Relaxed structures: P63/mcm Sc5Si3(10-10) on P63/mmc Ti2AlN(0001)

2 cells of Sc5Si3(10-10) on 12 of Ti2AlN(0001), with [0001] along [11-20]; the film is strained by +2.1% and −1.9% in the plane and +0.3% along its normal. The learned potential PET-MAD placed the film on the substrate, for up to three pairs of terminations. DFT then relaxed up to 6 Å on each side of the interface, with the rest of the substrate held and the rest of the film rigid, and the same atoms of each slab alone.

The interface (24 Al, 24 N, 40 Sc, 24 Si and 48 Ti atoms), relaxed in r2SCAN+rVV10:
160
Lattice="-5.9503 0 0 0 -15.4592 0 0 0 40.32" pbc="T T F"
Al -5.949 -13.744 7.429
Al -2.974 -13.744 7.429
Al -4.462 -11.168 7.429
Al -1.486 -11.168 7.429
Al -5.949 -8.591 7.429
Al -2.974 -8.591 7.429
Al -4.462 -6.015 7.429
Al -1.486 -6.015 7.429
Al -5.949 -3.438 7.429
Al -2.974 -3.438 7.429
Al -4.462 -0.862 7.429
Al -1.486 -0.862 7.429
Ti -4.463 -14.601 9.657
Ti -1.488 -14.601 9.657
Ti -2.975 -12.025 9.657
Ti 0 -12.025 9.657
Ti -4.463 -9.448 9.657
Ti -1.488 -9.448 9.657
Ti -2.975 -6.872 9.657
Ti 0 -6.872 9.657
Ti -4.463 -4.295 9.657
Ti -1.488 -4.295 9.657
Ti -2.975 -1.719 9.657
Ti 0 -1.719 9.657
N -4.464 -12.882 10.828
N -1.489 -12.882 10.828
N -2.976 -10.305 10.828
N -0.001 -10.305 10.828
N -4.464 -7.729 10.828
N -1.489 -7.729 10.828
N -2.976 -5.152 10.828
N -0.001 -5.152 10.828
N -4.464 -2.576 10.828
N -1.489 -2.576 10.828
N -2.976 0.001 10.828
N -0.001 0.001 10.828
Ti -2.976 -13.741 11.99
Ti -0.001 -13.741 11.99
Ti -4.464 -11.165 11.99
Ti -1.489 -11.165 11.99
Ti -2.976 -8.588 11.99
Ti -0.001 -8.588 11.99
Ti -4.464 -6.012 11.99
Ti -1.489 -6.012 11.99
Ti -2.976 -3.435 11.99
Ti -0.001 -3.435 11.99
Ti -4.464 -0.859 11.99
Ti -1.489 -0.859 11.99
Al -4.463 -14.6 14.196
Al -1.488 -14.6 14.196
Al -2.975 -12.024 14.196
Al 0 -12.024 14.196
Al -4.463 -9.447 14.196
Al -1.488 -9.447 14.196
Al -2.975 -6.871 14.196
Al 0 -6.871 14.196
Al -4.463 -4.294 14.196
Al -1.488 -4.294 14.196
Al -2.975 -1.718 14.196
Al 0 -1.718 14.196
Ti -2.969 -13.742 16.441
Ti -4.435 -11.181 16.43
Ti -1.444 -11.185 16.432
Ti -5.932 -8.594 16.41
Ti -2.945 -8.595 16.413
Ti -4.471 -6.013 16.44
Ti -3.005 -3.452 16.43
Ti -0.045 -3.456 16.432
Ti -4.494 -0.865 16.413
Ti -1.507 -0.865 16.41
Ti -5.937 -13.743 16.452
Ti -1.502 -6.014 16.452
N -4.428 -12.888 17.627
N -1.443 -12.894 17.617
N -5.902 -10.323 17.592
N -2.927 -10.322 17.573
N -4.434 -7.729 17.56
N -1.472 -7.736 17.591
N -3.011 -5.158 17.626
N -0.046 -5.165 17.617
N -4.513 -2.593 17.572
N -1.538 -2.593 17.592
N -3.006 0.001 17.56
N -0.017 -0.006 17.591
Ti -1.514 -14.626 18.722
Ti -1.419 -9.476 18.72
Ti -4.401 -9.434 18.676
Ti -5.926 -6.896 18.723
Ti -3.038 -1.705 18.675
Ti -0.07 -1.748 18.721
Ti -4.469 -14.624 18.776
Ti -5.857 -12.027 18.83
Ti -2.897 -12.008 18.753
Ti -2.971 -6.895 18.776
Ti -4.543 -4.279 18.751
Ti -1.583 -4.298 18.83
Si -0.27 -13.871 20.78
Si -4.066 -10.833 20.775
Si -1.224 -6.142 20.78
Si -3.382 -3.103 20.775
Sc -2.453 -8.553 21.312
Sc -5.418 -8.438 21.284
Sc -4.993 -0.822 21.316
Sc -2.029 -0.706 21.281
Sc -3.669 -13.331 21.655
Sc -0.941 -11.358 21.668
Sc -3.778 -5.603 21.652
Sc -0.554 -3.628 21.667
Si -3.583 -15.411 23.491
Sc -0.63 -14.194 23.479
Sc -3.86 -10.535 23.477
Si -0.859 -9.305 23.475
Si -3.86 -7.681 23.491
Sc -0.869 -6.464 23.478
Sc -3.584 -2.806 23.477
Si -0.643 -1.575 23.475
Sc -3.667 -13.302 25.108
Sc -0.788 -11.42 25.107
Sc -3.781 -5.573 25.108
Sc -0.71 -3.69 25.108
Sc -5.259 -8.511 25.742
Sc -2.284 -8.485 25.724
Sc -5.163 -0.758 25.721
Sc -2.188 -0.779 25.745
Si -0.748 -13.891 26.166
Si -3.722 -10.831 26.166
Si -0.748 -6.161 26.166
Si -3.722 -3.101 26.166
Si -3.724 -14.695 27.591
Si -0.749 -10.026 27.591
Si -3.724 -6.965 27.591
Si -0.749 -2.296 27.591
Sc -5.21 -12.359 28.02
Sc -2.235 -12.363 28.023
Sc -5.21 -4.63 28.02
Sc -2.235 -4.633 28.023
Sc -0.744 -15.299 28.626
Sc -3.723 -9.421 28.627
Sc -0.744 -7.57 28.626
Sc -3.723 -1.691 28.627
Sc -3.722 -14.373 30.285
Si -0.751 -13.219 30.28
Si -3.726 -11.506 30.279
Sc -0.75 -10.35 30.287
Sc -3.722 -6.643 30.285
Si -0.751 -5.49 30.28
Si -3.726 -3.776 30.279
Sc -0.75 -2.62 30.287
Sc -0.76 -15.324 32.075
Sc -3.732 -9.403 32.072
Sc -0.76 -7.594 32.075
Sc -3.732 -1.673 32.072
Sc -5.209 -12.366 32.468
Sc -2.236 -12.356 32.464
Sc -5.209 -4.636 32.468
Sc -2.236 -4.626 32.464
Si -3.711 -14.576 32.956
Si -0.738 -10.15 32.957
Si -3.711 -6.847 32.956
Si -0.738 -2.42 32.957

The strained slab of P63/mcm Sc5Si3(10-10) alone (40 Sc and 24 Si atoms), relaxed in r2SCAN+rVV10:
64
Lattice="-5.9503 0 0 0 -15.4592 0 0 0 25.6" pbc="T T F"
Si -0.669 -14.056 6.725
Si -3.63 -10.742 6.725
Si -0.662 -6.327 6.725
Si -3.643 -3.012 6.725
Sc -5.199 -8.577 7.194
Sc -2.224 -8.491 7.206
Sc -5.202 -0.843 7.197
Sc -2.227 -0.765 7.202
Sc -3.804 -13.316 7.603
Sc -0.835 -11.483 7.606
Sc -3.801 -5.586 7.604
Sc -0.823 -3.753 7.605
Si -3.737 -15.42 9.389
Sc -0.748 -14.231 9.383
Sc -3.725 -10.567 9.382
Si -0.753 -9.377 9.389
Si -3.737 -7.691 9.389
Sc -0.746 -6.501 9.383
Sc -3.726 -2.838 9.382
Si -0.755 -1.648 9.389
Sc -3.717 -13.341 11.038
Sc -0.743 -11.456 11.039
Sc -3.718 -5.612 11.038
Sc -0.745 -3.727 11.038
Sc -5.212 -8.535 11.63
Sc -2.237 -8.533 11.626
Sc -5.213 -0.805 11.629
Sc -2.238 -0.803 11.627
Si -0.752 -13.929 12.088
Si -3.726 -10.869 12.088
Si -0.752 -6.199 12.088
Si -3.726 -3.139 12.088
Si -3.728 -14.733 13.514
Si -0.753 -10.064 13.513
Si -3.728 -7.003 13.514
Si -0.753 -2.334 13.513
Sc -5.214 -12.397 13.943
Sc -2.239 -12.401 13.946
Sc -5.214 -4.668 13.943
Sc -2.239 -4.671 13.946
Sc -0.748 -15.338 14.549
Sc -3.727 -9.459 14.549
Sc -0.748 -7.608 14.549
Sc -3.727 -1.729 14.549
Sc -3.726 -14.411 16.208
Si -0.755 -13.258 16.202
Si -3.73 -11.544 16.201
Sc -0.754 -10.388 16.209
Sc -3.726 -6.681 16.208
Si -0.755 -5.528 16.202
Si -3.73 -3.814 16.201
Sc -0.754 -2.658 16.209
Sc -0.764 -15.362 17.997
Sc -3.736 -9.441 17.994
Sc -0.764 -7.632 17.997
Sc -3.736 -1.711 17.994
Sc -5.213 -12.404 18.39
Sc -2.24 -12.394 18.386
Sc -5.213 -4.674 18.39
Sc -2.24 -4.664 18.386
Si -3.715 -14.614 18.878
Si -0.742 -10.188 18.88
Si -3.715 -6.885 18.878
Si -0.742 -2.458 18.88

The interface (24 Al, 24 N, 40 Sc, 24 Si and 48 Ti atoms), relaxed in r2SCAN+rVV10:
160
Lattice="-5.9503 0 0 0 -15.4592 0 0 0 38.4" pbc="T T F"
Al -5.949 -13.744 6.539
Al -2.974 -13.744 6.539
Al -4.462 -11.168 6.539
Al -1.486 -11.168 6.539
Al -5.949 -8.591 6.539
Al -2.974 -8.591 6.539
Al -4.462 -6.015 6.539
Al -1.486 -6.015 6.539
Al -5.949 -3.438 6.539
Al -2.974 -3.438 6.539
Al -4.462 -0.862 6.539
Al -1.486 -0.862 6.539
Ti -4.463 -14.601 8.766
Ti -1.488 -14.601 8.766
Ti -2.975 -12.025 8.766
Ti 0 -12.025 8.766
Ti -4.463 -9.448 8.766
Ti -1.488 -9.448 8.766
Ti -2.975 -6.872 8.766
Ti 0 -6.872 8.766
Ti -4.463 -4.295 8.766
Ti -1.488 -4.295 8.766
Ti -2.975 -1.719 8.766
Ti 0 -1.719 8.766
N -4.464 -12.882 9.938
N -1.489 -12.882 9.938
N -2.976 -10.305 9.938
N -0.001 -10.305 9.938
N -4.464 -7.729 9.938
N -1.489 -7.729 9.938
N -2.976 -5.152 9.938
N -0.001 -5.152 9.938
N -4.464 -2.576 9.938
N -1.489 -2.576 9.938
N -2.976 0.001 9.938
N -0.001 0.001 9.938
Ti -2.976 -13.741 11.099
Ti -0.001 -13.741 11.099
Ti -4.464 -11.165 11.099
Ti -1.489 -11.165 11.099
Ti -2.976 -8.588 11.099
Ti -0.001 -8.588 11.099
Ti -4.464 -6.012 11.099
Ti -1.489 -6.012 11.099
Ti -2.976 -3.435 11.099
Ti -0.001 -3.435 11.099
Ti -4.464 -0.859 11.099
Ti -1.489 -0.859 11.099
Al -4.463 -14.6 13.305
Al -1.488 -14.6 13.305
Al -2.975 -12.024 13.305
Al 0 -12.024 13.305
Al -4.463 -9.447 13.305
Al -1.488 -9.447 13.305
Al -2.975 -6.871 13.305
Al 0 -6.871 13.305
Al -4.463 -4.294 13.305
Al -1.488 -4.294 13.305
Al -2.975 -1.718 13.305
Al 0 -1.718 13.305
Ti -2.953 -13.761 15.547
Ti -4.481 -11.178 15.532
Ti -1.468 -11.161 15.55
Ti -2.995 -8.586 15.537
Ti -0.048 -8.586 15.539
Ti -1.518 -6.028 15.54
Ti -5.939 -3.45 15.527
Ti -3 -3.429 15.546
Ti -4.422 -0.854 15.541
Ti -1.48 -0.855 15.539
Ti -5.921 -13.737 15.572
Ti -4.501 -6.007 15.561
N -5.901 -15.45 16.685
N -4.453 -12.896 16.727
N -1.45 -12.882 16.691
N -2.961 -10.286 16.688
N -0.023 -10.312 16.715
N -4.526 -7.72 16.685
N -1.553 -7.74 16.719
N -0.019 -5.165 16.722
N -3.021 -5.145 16.679
N -4.445 -2.583 16.71
N -1.511 -2.558 16.683
N -2.926 -0.011 16.728
Ti -2.958 -12.003 17.721
Ti -4.489 -9.455 17.725
Ti -1.512 -4.272 17.724
Ti -5.934 -1.73 17.711
Ti -4.364 -14.629 17.936
Ti -1.396 -14.575 17.914
Ti -0.119 -6.899 17.915
Ti -3.085 -6.83 17.891
Ti -5.942 -12.028 17.999
Ti -1.492 -9.453 17.96
Ti -4.482 -4.296 17.989
Ti -2.981 -1.726 17.971
Si -5.654 -13.777 20.004
Si -2.102 -7.854 20.043
Si -4.838 -6.052 19.991
Si -2.517 -0.105 20.047
Sc -2.46 -12.793 20.191
Sc -5.208 -8.822 20.211
Sc -2.135 -5.064 20.194
Sc -5.358 -1.099 20.195
Sc -5.356 -11.772 21.734
Sc -2.242 -9.868 21.736
Sc -5.183 -4.043 21.717
Sc -2.358 -2.139 21.728
Sc -3.893 -14.67 22.359
Sc -0.921 -14.703 22.372
Sc -3.684 -6.996 22.385
Sc -0.716 -6.926 22.367
Si -2.367 -12.33 22.784
Si -5.282 -9.318 22.793
Si -2.264 -4.601 22.785
Si -5.308 -1.588 22.78
Si -5.327 -13.155 24.196
Si -2.228 -8.493 24.203
Si -5.213 -5.422 24.192
Si -2.36 -0.762 24.2
Sc -3.79 -3.092 24.647
Sc -3.8 -10.808 24.653
Sc -0.825 -10.841 24.653
Sc -0.814 -3.094 24.651
Sc -2.309 -13.752 25.258
Sc -5.285 -7.894 25.258
Sc -2.309 -6.022 25.258
Sc -5.285 -0.164 25.258
Sc -5.285 -12.84 26.908
Si -2.31 -11.618 26.908
Si -5.286 -10.028 26.908
Sc -2.31 -8.805 26.909
Sc -5.285 -5.111 26.908
Si -2.31 -3.888 26.908
Si -5.286 -2.299 26.908
Sc -2.31 -1.075 26.909
Sc -2.313 -13.727 28.554
Sc -5.288 -7.918 28.555
Sc -2.313 -5.997 28.554
Sc -5.288 -0.188 28.555
Sc -3.796 -10.819 29.191
Sc -0.82 -10.826 29.194
Sc -3.796 -3.089 29.191
Sc -0.82 -3.096 29.194
Si -5.279 -13.165 29.568
Si -2.305 -8.48 29.571
Si -5.279 -5.435 29.568
Si -2.305 -0.75 29.571
Si -2.313 -12.326 31.191
Si -5.283 -9.32 31.198
Si -2.313 -4.596 31.191
Si -5.283 -1.591 31.198
Sc -3.794 -14.692 31.354
Sc -0.821 -14.683 31.355
Sc -3.794 -6.963 31.354
Sc -0.821 -6.954 31.355
Sc -5.277 -11.873 31.931
Sc -2.306 -9.772 31.932
Sc -5.277 -4.143 31.931
Sc -2.306 -2.042 31.932

The strained slab of P63/mcm Sc5Si3(10-10) alone (40 Sc and 24 Si atoms), relaxed in r2SCAN+rVV10:
64
Lattice="-5.9503 0 0 0 -15.4592 0 0 0 25.6" pbc="T T F"
Sc -2.382 -13.004 6.839
Sc -5.35 -8.638 6.84
Sc -2.373 -5.274 6.839
Sc -5.361 -0.909 6.84
Si -5.352 -13.741 6.957
Si -2.378 -7.901 6.957
Si -5.35 -6.011 6.957
Si -2.378 -0.172 6.957
Sc -5.349 -11.791 8.621
Sc -2.378 -9.852 8.621
Sc -5.354 -4.062 8.621
Sc -2.373 -2.123 8.62
Sc -3.865 -14.69 9.173
Sc -0.891 -14.681 9.172
Sc -3.864 -6.957 9.174
Sc -0.889 -6.954 9.171
Si -2.381 -12.329 9.503
Si -5.354 -9.314 9.502
Si -2.377 -4.6 9.503
Si -5.358 -1.584 9.502
Si -5.349 -13.167 11.033
Si -2.375 -8.476 11.032
Si -5.351 -5.437 11.033
Si -2.374 -0.747 11.032
Sc -3.865 -10.819 11.438
Sc -0.891 -10.824 11.436
Sc -3.866 -3.089 11.436
Sc -0.891 -3.094 11.438
Sc -2.378 -13.751 12.058
Sc -5.354 -7.892 12.057
Sc -2.378 -6.021 12.058
Sc -5.354 -0.163 12.057
Sc -5.354 -12.839 13.708
Si -2.379 -11.616 13.708
Si -5.355 -10.027 13.708
Sc -2.379 -8.804 13.708
Sc -5.354 -5.109 13.708
Si -2.379 -3.887 13.708
Si -5.355 -2.297 13.708
Sc -2.379 -1.074 13.708
Sc -2.382 -13.725 15.354
Sc -5.357 -7.917 15.356
Sc -2.382 -5.996 15.354
Sc -5.357 -0.187 15.356
Sc -3.865 -10.818 15.991
Sc -0.889 -10.825 15.994
Sc -3.865 -3.088 15.991
Sc -0.889 -3.095 15.994
Si -5.349 -13.163 16.368
Si -2.374 -8.478 16.371
Si -5.349 -5.434 16.368
Si -2.374 -0.749 16.371
Si -2.382 -12.324 17.991
Si -5.353 -9.319 17.997
Si -2.382 -4.595 17.991
Si -5.353 -1.589 17.997
Sc -3.864 -14.691 18.154
Sc -0.891 -14.682 18.155
Sc -3.864 -6.961 18.154
Sc -0.891 -6.952 18.155
Sc -5.346 -11.872 18.731
Sc -2.375 -9.771 18.732
Sc -5.346 -4.142 18.731
Sc -2.375 -2.041 18.732

The interface (24 Al, 24 N, 40 Sc, 24 Si and 48 Ti atoms), relaxed in r2SCAN+rVV10:
160
Lattice="-5.9503 0 0 0 -15.4592 0 0 0 38.4" pbc="T T F"
Al -5.949 -13.744 6.506
Al -2.974 -13.744 6.506
Al -4.462 -11.168 6.506
Al -1.486 -11.168 6.506
Al -5.949 -8.591 6.506
Al -2.974 -8.591 6.506
Al -4.462 -6.015 6.506
Al -1.486 -6.015 6.506
Al -5.949 -3.438 6.506
Al -2.974 -3.438 6.506
Al -4.462 -0.862 6.506
Al -1.486 -0.862 6.506
Ti -4.463 -14.601 8.733
Ti -1.488 -14.601 8.733
Ti -2.975 -12.025 8.733
Ti 0 -12.025 8.733
Ti -4.463 -9.448 8.733
Ti -1.488 -9.448 8.733
Ti -2.975 -6.872 8.733
Ti 0 -6.872 8.733
Ti -4.463 -4.295 8.733
Ti -1.488 -4.295 8.733
Ti -2.975 -1.719 8.733
Ti 0 -1.719 8.733
N -4.464 -12.882 9.905
N -1.489 -12.882 9.905
N -2.976 -10.305 9.905
N -0.001 -10.305 9.905
N -4.464 -7.729 9.905
N -1.489 -7.729 9.905
N -2.976 -5.152 9.905
N -0.001 -5.152 9.905
N -4.464 -2.576 9.905
N -1.489 -2.576 9.905
N -2.976 0.001 9.905
N -0.001 0.001 9.905
Ti -2.976 -13.741 11.066
Ti -0.001 -13.741 11.066
Ti -4.464 -11.165 11.066
Ti -1.489 -11.165 11.066
Ti -2.976 -8.588 11.066
Ti -0.001 -8.588 11.066
Ti -4.464 -6.012 11.066
Ti -1.489 -6.012 11.066
Ti -2.976 -3.435 11.066
Ti -0.001 -3.435 11.066
Ti -4.464 -0.859 11.066
Ti -1.489 -0.859 11.066
Al -4.463 -14.6 13.273
Al -1.488 -14.6 13.273
Al -2.975 -12.024 13.273
Al 0 -12.024 13.273
Al -4.463 -9.447 13.273
Al -1.488 -9.447 13.273
Al -2.975 -6.871 13.273
Al 0 -6.871 13.273
Al -4.463 -4.294 13.273
Al -1.488 -4.294 13.273
Al -2.975 -1.718 13.273
Al 0 -1.718 13.273
Ti -2.976 -13.748 15.524
Ti -4.485 -11.178 15.535
Ti -1.468 -11.178 15.536
Ti -2.976 -8.591 15.527
Ti -0.001 -8.609 15.521
Ti -4.453 -6.022 15.519
Ti -1.499 -6.022 15.518
Ti -2.975 -3.466 15.487
Ti 0 -3.463 15.479
Ti -4.464 -0.854 15.479
Ti -1.487 -0.854 15.479
Ti -0.001 -13.732 15.555
N -2.977 -10.306 16.631
N -4.453 -2.597 16.611
N -1.497 -2.597 16.611
N -2.975 0 16.639
N 0 -0.016 16.632
N -4.485 -12.898 16.713
N -1.468 -12.898 16.713
N -0.002 -10.306 16.719
N -4.457 -7.731 16.682
N -1.496 -7.731 16.682
N -2.976 -5.159 16.7
N -0.001 -5.153 16.666
Ti 0 -1.8 17.714
Ti -2.974 -1.699 17.73
Ti -2.977 -12.044 17.753
Ti -0.002 -6.862 17.793
Ti -4.467 -14.662 17.865
Ti -1.484 -14.662 17.864
Ti -4.448 -9.438 17.857
Ti -1.506 -9.438 17.858
Ti -2.977 -6.851 17.904
Ti -4.458 -4.284 17.866
Ti -1.492 -4.284 17.867
Ti -0.001 -11.981 17.995
Si -0.004 -3.432 20.085
Sc -0.007 -0.716 20.131
Sc -2.984 -10.753 20.162
Sc -0.006 -8.487 20.181
Sc -2.981 -2.939 20.15
Si -2.982 -0.221 20.201
Si -2.982 -8.168 20.297
Sc -4.479 -5.779 20.492
Sc -1.487 -5.778 20.493
Sc -4.484 -13.373 20.577
Sc -1.487 -13.37 20.575
Si -0.009 -11.05 20.694
Si -2.984 -4.265 22.448
Si -0.011 -14.922 22.458
Si -2.986 -11.984 22.483
Si -0.009 -7.189 22.462
Sc -4.481 -9.605 22.748
Sc -1.488 -9.605 22.746
Sc -4.479 -1.854 22.799
Sc -1.495 -1.852 22.802
Sc -2.986 -14.471 23.355
Sc -0.011 -12.465 23.429
Sc -2.985 -6.728 23.396
Sc -0.011 -4.719 23.367
Sc -0.011 -15.302 25.083
Sc -2.986 -11.608 25.083
Si -0.011 -10.385 25.083
Si -2.987 -8.796 25.082
Sc -0.011 -7.573 25.083
Sc -2.986 -3.878 25.083
Si -0.011 -2.655 25.083
Si -2.987 -1.066 25.082
Sc -2.986 -14.39 26.733
Sc -0.011 -12.52 26.733
Sc -2.986 -6.661 26.733
Sc -0.011 -4.79 26.733
Sc -4.471 -9.592 27.349
Sc -1.497 -9.589 27.35
Sc -4.471 -1.863 27.349
Sc -1.497 -1.859 27.35
Si -0.006 -14.984 27.76
Si -2.985 -11.925 27.757
Si -0.006 -7.255 27.76
Si -2.985 -4.196 27.757
Si -0.01 -11.103 29.255
Si -2.985 -8.076 29.261
Si -0.01 -3.374 29.255
Si -2.985 -0.347 29.261
Sc -4.472 -13.452 29.623
Sc -1.497 -13.456 29.617
Sc -4.472 -5.723 29.623
Sc -1.497 -5.726 29.617
Sc -2.986 -10.547 30.204
Sc -0.008 -8.633 30.202
Sc -2.986 -2.817 30.204
Sc -0.008 -0.903 30.202
Si -0.018 -14.395 31.845
Si -2.981 -12.514 31.843
Si -0.018 -6.666 31.845
Si -2.981 -4.785 31.843
Sc -2.988 -15.166 31.923
Sc -0.014 -11.741 31.918
Sc -2.988 -7.436 31.923
Sc -0.014 -4.011 31.918

The strained slab of P63/mcm Sc5Si3(10-10) alone (40 Sc and 24 Si atoms), relaxed in r2SCAN+rVV10:
64
Lattice="-5.9503 0 0 0 -15.4592 0 0 0 25.6" pbc="T T F"
Sc -2.994 -10.691 6.861
Sc -0.02 -8.595 6.862
Sc -2.993 -2.961 6.862
Sc -0.019 -0.866 6.862
Sc -4.478 -13.51 7.413
Sc -1.503 -13.505 7.413
Sc -4.478 -5.781 7.412
Sc -1.503 -5.776 7.414
Si -0.014 -11.133 7.584
Si -2.989 -8.152 7.584
Si -0.014 -3.404 7.584
Si -2.989 -0.422 7.584
Si -0.017 -15.02 9.228
Si -2.993 -11.996 9.228
Si -0.017 -7.29 9.229
Si -2.993 -4.266 9.228
Sc -4.479 -9.641 9.581
Sc -1.504 -9.645 9.582
Sc -4.479 -1.911 9.582
Sc -1.504 -1.915 9.582
Sc -2.99 -14.474 10.223
Sc -0.015 -12.542 10.223
Sc -2.991 -6.744 10.223
Sc -0.014 -4.812 10.223
Sc -0.016 -15.355 11.894
Sc -2.991 -11.661 11.894
Si -0.016 -10.438 11.894
Si -2.992 -8.848 11.893
Sc -0.016 -7.625 11.894
Sc -2.991 -3.931 11.894
Si -0.016 -2.708 11.894
Si -2.992 -1.119 11.893
Sc -2.991 -14.443 13.544
Sc -0.016 -12.572 13.544
Sc -2.991 -6.713 13.544
Sc -0.016 -4.843 13.544
Sc -4.476 -9.645 14.16
Sc -1.502 -9.641 14.161
Sc -4.476 -1.915 14.16
Sc -1.502 -1.912 14.161
Si -0.01 -15.037 14.57
Si -2.99 -11.978 14.567
Si -0.01 -7.307 14.57
Si -2.99 -4.248 14.567
Si -0.015 -11.156 16.066
Si -2.99 -8.129 16.072
Si -0.015 -3.426 16.066
Si -2.99 -0.399 16.072
Sc -4.477 -13.505 16.434
Sc -1.502 -13.508 16.427
Sc -4.477 -5.775 16.434
Sc -1.502 -5.779 16.427
Sc -2.991 -10.599 17.015
Sc -0.013 -8.685 17.013
Sc -2.991 -2.87 17.015
Sc -0.013 -0.955 17.013
Sc -2.993 -15.219 18.734
Si -0.022 -14.448 18.656
Si -2.985 -12.567 18.653
Sc -0.019 -11.793 18.729
Sc -2.993 -7.489 18.734
Si -0.022 -6.718 18.656
Si -2.985 -4.838 18.653
Sc -0.019 -4.064 18.729
